Relaxed crystal structures

Ta3In2C2 (R-3m), relaxed in r2SCAN:
{"group": "R-3m", "cell": {"a": 3.165, "c": 37.318}, "sites": [["Ta", "3a", 0, 0, 0], ["C", "6c", 0, 0, 0.298], ["Ta", "6c", 0, 0, 0.3998], ["In", "6c", 0, 0, 0.1316]]}

HfTaC2 (P4/nmm), relaxed in r2SCAN:
{"group": "P4/nmm", "origin": 2, "cell": {"a": 3.216, "c": 9.081}, "sites": [["Ta", "2c", 0.25, 0.25, 0.1253], ["Hf", "2c", 0.25, 0.25, 0.6261], ["C", "2c", 0.25, 0.25, 0.8794], ["C", "2c", 0.25, 0.25, 0.3687]]}

TaNbC2 (P4/nmm), relaxed in PBEsol:
{"group": "P4/nmm", "origin": 2, "cell": {"a": 3.141, "c": 8.901}, "sites": [["Ta", "2c", 0.25, 0.25, 0.1261], ["Nb", "2c", 0.25, 0.25, 0.6239], ["C", "2c", 0.25, 0.25, 0.876], ["C", "2c", 0.25, 0.25, 0.374]]}

Ta8Au3C4 (P-3m1), relaxed in r2SCAN:
{"group": "P-3m1", "cell": {"a": 3.127, "c": 25.87}, "sites": [["Au", "1a", 0, 0, 0], ["Ta", "2d", "1/3", "2/3", 0.0874], ["C", "2d", "2/3", "1/3", 0.1346], ["Ta", "2c", 0, 0, 0.182], ["Ta", "2d", "1/3", "2/3", 0.2778], ["C", "2d", "2/3", "1/3", 0.3255], ["Ta", "2c", 0, 0, 0.3725], ["Au", "2d", "1/3", "2/3", 0.4562]]}

Ta3AuSnC2 (P2/m), relaxed in PBEsol:
{"group": "P2/m", "cell": {"a": 5.414, "b": 3.116, "c": 12.486, "beta": 103.97}, "sites": [["Ta", "1a", 0, 0, 0], ["Ta", "1e", 0.5, 0.5, 0], ["C", "2m", 0.7274, 0, 0.109], ["C", "2n", 0.2264, 0.5, 0.1077], ["Ta", "2m", 0.447, 0, 0.2054], ["Ta", "2n", 0.952, 0.5, 0.2063], ["Au", "2m", 0.2031, 0, 0.3938], ["Sn", "2n", 0.7029, 0.5, 0.4041]]}

Ta3AuC2Sb (P21/m), relaxed in PBEsol:
{"group": "P2_1/m", "cell": {"a": 5.36, "b": 3.119, "c": 12.57, "beta": 98.65}, "sites": [["Ta", "2e", 0.2497, 0.25, -0.0015], ["C", "2e", 0.6189, 0.25, 0.1061], ["C", "2e", 0.1229, 0.75, 0.105], ["Ta", "2e", 0.9882, 0.25, 0.2029], ["Ta", "2e", 0.4886, 0.75, 0.2034], ["Au", "2e", 0.717, 0.25, 0.3824], ["Sb", "2e", 0.2191, 0.75, 0.3926]]}

Ta3Au2C2H2 (R-3m), relaxed in r2SCAN:
{"group": "R-3m", "cell": {"a": 3.074, "c": 37.907}, "sites": [["Ta", "3a", 0, 0, 0], ["C", "6c", 0, 0, 0.2992], ["Ta", "6c", 0, 0, 0.4024], ["Au", "6c", 0, 0, 0.1371], ["H", "6c", 0, 0, 0.2384]]}

Ta16Au3C8Sb3 (Imm2), relaxed in r2SCAN:
{"group": "Imm2", "cell": {"a": 3.141, "b": 53.332, "c": 5.427}, "sites": [["Au", "2a", 0, 0, 0], ["Sb", "2b", 0, 0.5, -0.0001], ["Ta", "4d", 0, 0.0435, 0.3216], ["Ta", "4d", 0, 0.4567, 0.3252], ["C", "4d", 0, 0.0663, 0.6551], ["C", "4d", 0, 0.4336, 0.6578], ["Ta", "4d", 0, 0.0891, -0.0109], ["Ta", "4d", 0, 0.4107, -0.0097], ["Ta", "4d", 0, 0.1355, 0.3255], ["Ta", "4d", 0, 0.3645, 0.3249], ["C", "4d", 0, 0.1586, 0.6595], ["C", "4d", 0, 0.3417, 0.657], ["Ta", "4d", 0, 0.1815, -0.007], ["Ta", "4d", 0, 0.319, -0.0109], ["Au", "4d", 0, 0.2228, 0.3375], ["Sb", "4d", 0, 0.2754, 0.3324]]}

Ta3AuC2Sb (P21/m), relaxed in PBEsol:
{"group": "P2_1/m", "cell": {"a": 5.407, "b": 3.132, "c": 12.314, "beta": 89.43}, "sites": [["Ta", "2e", 0.2519, 0.25, -0.0003], ["C", "2e", 0.5814, 0.25, 0.1067], ["C", "2e", 0.0804, 0.75, 0.106], ["Ta", "2e", 0.9116, 0.25, 0.2032], ["Ta", "2e", 0.4111, 0.75, 0.2025], ["Au", "2e", 0.2464, 0.25, 0.3837], ["Sb", "2e", 0.7477, 0.75, 0.3918]]}

Ta6AuC4Sb (Pmmn), relaxed in r2SCAN:
{"group": "Pmmn", "origin": 2, "cell": {"a": 3.122, "b": 19.605, "c": 5.375}, "sites": [["Ta", "4e", 0.25, -0.0008, 0.2494], ["C", "4e", 0.25, 0.0668, 0.5818], ["C", "4e", 0.25, 0.933, 0.9144], ["Ta", "4e", 0.25, 0.1303, 0.9148], ["Ta", "4e", 0.25, 0.8693, 0.58], ["Au", "2a", 0.25, 0.25, 0.5881], ["Sb", "2b", 0.25, 0.75, 0.9074]]}

Ta3AuC2As (P21/m), relaxed in PBEsol:
{"group": "P2_1/m", "cell": {"a": 5.367, "b": 3.101, "c": 12.054, "beta": 99.48}, "sites": [["Ta", "2e", 0.2498, 0.25, -0.0027], ["C", "2e", 0.6202, 0.25, 0.111], ["C", "2e", 0.1272, 0.75, 0.1097], ["Ta", "2e", 0.9943, 0.25, 0.213], ["Ta", "2e", 0.4939, 0.75, 0.2125], ["Au", "2e", 0.7268, 0.25, 0.3979], ["As", "2e", 0.2192, 0.75, 0.3851]]}

Ta16Au3C8Sb3 (Imm2), relaxed in r2SCAN:
{"group": "Imm2", "cell": {"a": 3.126, "b": 53.937, "c": 5.377}, "sites": [["Au", "2a", 0, 0, 0.6667], ["Sb", "2b", 0, 0.5, 0.6597], ["Ta", "4d", 0, 0.0433, 0.3392], ["Ta", "4d", 0, 0.4567, 0.3336], ["C", "4d", 0, 0.0665, 0.6708], ["C", "4d", 0, 0.4336, 0.6683], ["Ta", "4d", 0, 0.0895, 0.0034], ["Ta", "4d", 0, 0.4106, 0.0029], ["Ta", "4d", 0, 0.1347, 0.3397], ["Ta", "4d", 0, 0.365, 0.3404], ["C", "4d", 0, 0.1578, 0.6721], ["C", "4d", 0, 0.3422, 0.6748], ["Ta", "4d", 0, 0.1812, 0.006], ["Ta", "4d", 0, 0.3192, 0.0078], ["Au", "4d", 0, 0.2225, 0.6628], ["Sb", "4d", 0, 0.2753, 0.6691]]}

Ta16Au3Ge3C8 (Imm2), relaxed in r2SCAN:
{"group": "Imm2", "cell": {"a": 3.111, "b": 52.263, "c": 5.403}, "sites": [["Au", "2a", 0, 0, 0], ["Ge", "2b", 0, 0.5, 0.0061], ["Ta", "4d", 0, 0.0422, 0.3279], ["Ta", "4d", 0, 0.4575, 0.3282], ["C", "4d", 0, 0.0658, 0.6592], ["C", "4d", 0, 0.4342, 0.6632], ["Ta", "4d", 0, 0.0893, -0.0055], ["Ta", "4d", 0, 0.4105, -0.0059], ["Ta", "4d", 0, 0.1367, 0.329], ["Ta", "4d", 0, 0.3632, 0.3289], ["C", "4d", 0, 0.1608, 0.6634], ["C", "4d", 0, 0.3398, 0.6611], ["Ta", "4d", 0, 0.1841, -0.0006], ["Ta", "4d", 0, 0.3162, -0.0099], ["Au", "4d", 0, 0.2265, 0.3393], ["Ge", "4d", 0, 0.2754, 0.346]]}
